Relaxed structures: F-43m GaAs(100) on Fm-3m CaS(100)

2 cells of GaAs(100) on 2 of CaS(100), with [001] along [001]; the film is strained by +0.6% and +0.6% in the plane and −0.6% along its normal. The learned potential PET-MAD placed the film on the substrate, for up to three pairs of terminations. DFT then relaxed up to 6 Å on each side of the interface, with the rest of the substrate held and the rest of the film rigid, and the same atoms of each slab alone.

The interface (16 As, 14 Ca, 16 Ga and 14 S atoms), relaxed in r2SCAN+rVV10:
60
Lattice="4.0193 4.0193 0 -4.0193 4.0193 0 0 0 53.76" pbc="T T F"
S -2.006 2.008 6.91
S -2.006 6.027 6.91
Ca -4.016 4.017 6.992
Ca 0.003 4.017 6.992
Ca -2.007 2.009 9.75
S -4.019 4.019 9.785
S 0 4.019 9.785
Ca -2.007 6.028 9.75
Ca 0 0 12.608
S -2.01 2.01 12.608
S 2.01 2.01 12.608
Ca 0 4.019 12.608
S 0 0 15.45
Ca -2.01 2.01 15.45
Ca 2.01 2.01 15.45
S 0 4.019 15.45
Ca 0 0 18.292
S -2.01 2.01 18.292
S 2.01 2.01 18.292
Ca 0 4.019 18.292
Ca -1.983 2.009 21.12
Ca 1.979 2.009 21.136
S -0.004 4.047 21.125
S -0.004 8.01 21.125
S 1.898 2.009 23.891
Ca -0.017 4.11 23.952
Ca -0.017 7.945 23.952
S -1.941 2.008 24.099
Ga -0.79 2.009 26.327
As 3.536 3.775 26.934
As -0.483 4.262 26.933
Ga 1.498 3.984 28.383
Ga -2.521 4.052 28.383
As 1.535 2.008 29.82
As 1.546 6.028 29.771
Ga -0.486 2.009 31.2
Ga -0.453 6.028 31.192
As -0.471 4.018 32.598
As 3.549 4.018 32.598
Ga -2.481 4.018 34.003
Ga 1.539 4.018 34.003
As 1.539 2.009 35.407
As 1.539 6.028 35.407
Ga -0.471 2.009 36.811
Ga -0.471 6.028 36.811
As -0.471 4.018 38.215
As 3.549 4.018 38.215
Ga -2.481 4.018 39.619
Ga 1.539 4.018 39.619
As 1.539 2.009 41.024
As 1.539 6.028 41.024
Ga -0.471 2.009 42.428
Ga -0.471 6.028 42.428
As -0.47 4.02 43.823
As 3.55 4.017 43.824
Ga -2.479 4.021 45.262
Ga 1.539 4.019 45.262
As 1.262 2.012 46.759
As 1.819 6.029 46.762
Ga -0.469 6.031 46.855

The strained slab of F-43m GaAs(100) alone (16 As and 16 Ga atoms), relaxed in r2SCAN+rVV10:
32
Lattice="4.0193 4.0193 0 -4.0193 4.0193 0 0 0 33.6" pbc="T T F"
Ga -0.473 2.007 6.718
As 3.547 3.741 6.847
As -0.472 4.293 6.845
Ga -2.482 4.018 8.358
Ga 1.537 4.018 8.358
As 1.533 2.008 9.784
As 1.535 6.028 9.784
Ga -0.475 2.01 11.184
Ga -0.475 6.029 11.183
As -0.478 4.019 12.587
As 3.541 4.019 12.587
Ga -2.488 4.019 13.992
Ga 1.532 4.019 13.992
As 1.532 2.01 15.396
As 1.532 6.029 15.396
Ga -0.478 2.01 16.8
Ga -0.478 6.029 16.8
As -0.478 4.019 18.204
As 3.541 4.019 18.204
Ga -2.488 4.019 19.608
Ga 1.532 4.019 19.608
As 1.532 2.01 21.013
As 1.532 6.029 21.013
Ga -0.478 2.01 22.417
Ga -0.478 6.029 22.417
As -0.477 4.021 23.812
As 3.543 4.018 23.813
Ga -2.486 4.022 25.251
Ga 1.532 4.02 25.251
As 1.255 2.013 26.748
Ga -0.476 6.032 26.844
As 1.812 6.03 26.751

The interface (16 As, 14 Ca, 16 Ga and 14 S atoms), relaxed in r2SCAN+rVV10:
60
Lattice="4.0193 4.0193 0 -4.0193 4.0193 0 0 0 56" pbc="T T F"
S -2.006 2.008 6.629
S -2.006 6.027 6.629
Ca -4.016 4.017 6.71
Ca 0.003 4.017 6.71
Ca -2.007 2.009 9.469
S -4.019 4.019 9.504
S 0 4.019 9.504
Ca -2.007 6.028 9.469
Ca 0 0 12.326
S -2.01 2.01 12.326
S 2.01 2.01 12.326
Ca 0 4.019 12.326
S 0 0 15.168
Ca -2.01 2.01 15.168
Ca 2.01 2.01 15.168
S 0 4.019 15.168
Ca 0 0 18.011
S -2.01 2.01 18.011
S 2.01 2.01 18.011
Ca 0 4.019 18.011
S 0.001 0.007 20.85
S 0.001 4.016 20.849
Ca -2.012 2.011 20.855
Ca -2.005 6.03 20.855
Ca 0.002 0.009 23.66
Ca 0.002 4.017 23.66
S -1.977 6.032 23.689
S 1.982 6.032 23.689
As -0.005 2.021 26.209
Ga -1.488 2.031 28.041
Ga 1.479 2.032 28.041
As -2.01 4.042 29.356
As 2.007 4.041 29.356
Ga -0.001 0.006 30.777
Ga -0.001 4.057 30.779
As 0.001 2.031 32.179
As 0.001 6.051 32.191
Ga -2.009 2.032 33.587
Ga 2.011 2.032 33.587
As -2.009 4.041 34.991
As 2.011 4.041 34.991
Ga 0.001 0.022 36.395
Ga 0.001 4.041 36.395
As 0.001 2.032 37.799
As 0.001 6.051 37.799
Ga -2.009 2.032 39.203
Ga 2.011 2.032 39.203
As -2.009 4.041 40.608
As 2.011 4.041 40.608
Ga 0.001 0.022 42.012
Ga 0.001 4.041 42.012
As 0.001 2.032 43.416
As 0.001 6.051 43.416
Ga -1.987 2.034 44.821
Ga 1.989 2.035 44.826
As -2.012 4.042 46.248
As 2.005 4.046 46.25
Ga -0.004 4.547 47.563
Ga -0.003 7.556 47.558
As -0.037 6.056 49.342

The strained slab of F-43m GaAs(100) alone (16 As and 16 Ga atoms), relaxed in r2SCAN+rVV10:
32
Lattice="4.0193 4.0193 0 -4.0193 4.0193 0 0 0 38.4" pbc="T T F"
As 0.007 1.978 7.653
Ga -1.479 2.035 9.434
Ga 1.491 2.034 9.436
As -1.997 4.044 10.758
As 2.011 4.044 10.757
Ga -4.013 4.023 12.18
Ga 0.007 4.061 12.19
As 0.006 2.03 13.582
As 0.006 6.054 13.598
Ga -2.003 2.036 14.991
Ga 2.016 2.036 14.991
As -2.003 4.045 16.395
As 2.016 4.045 16.395
Ga 0.006 0.026 17.799
Ga 0.006 4.045 17.799
As 0.006 2.036 19.203
As 0.006 6.055 19.203
Ga -2.003 2.036 20.608
Ga 2.016 2.036 20.608
As -2.003 4.045 22.012
As 2.016 4.045 22.012
Ga 0.006 0.026 23.416
Ga 0.006 4.045 23.416
As 0.006 2.036 24.82
As 0.006 6.055 24.82
Ga -1.982 2.039 26.225
Ga 1.994 2.039 26.23
As -2.007 4.046 27.652
As 2.01 4.051 27.654
Ga 0.001 4.551 28.967
Ga 0.003 7.561 28.962
As -0.031 6.06 30.747
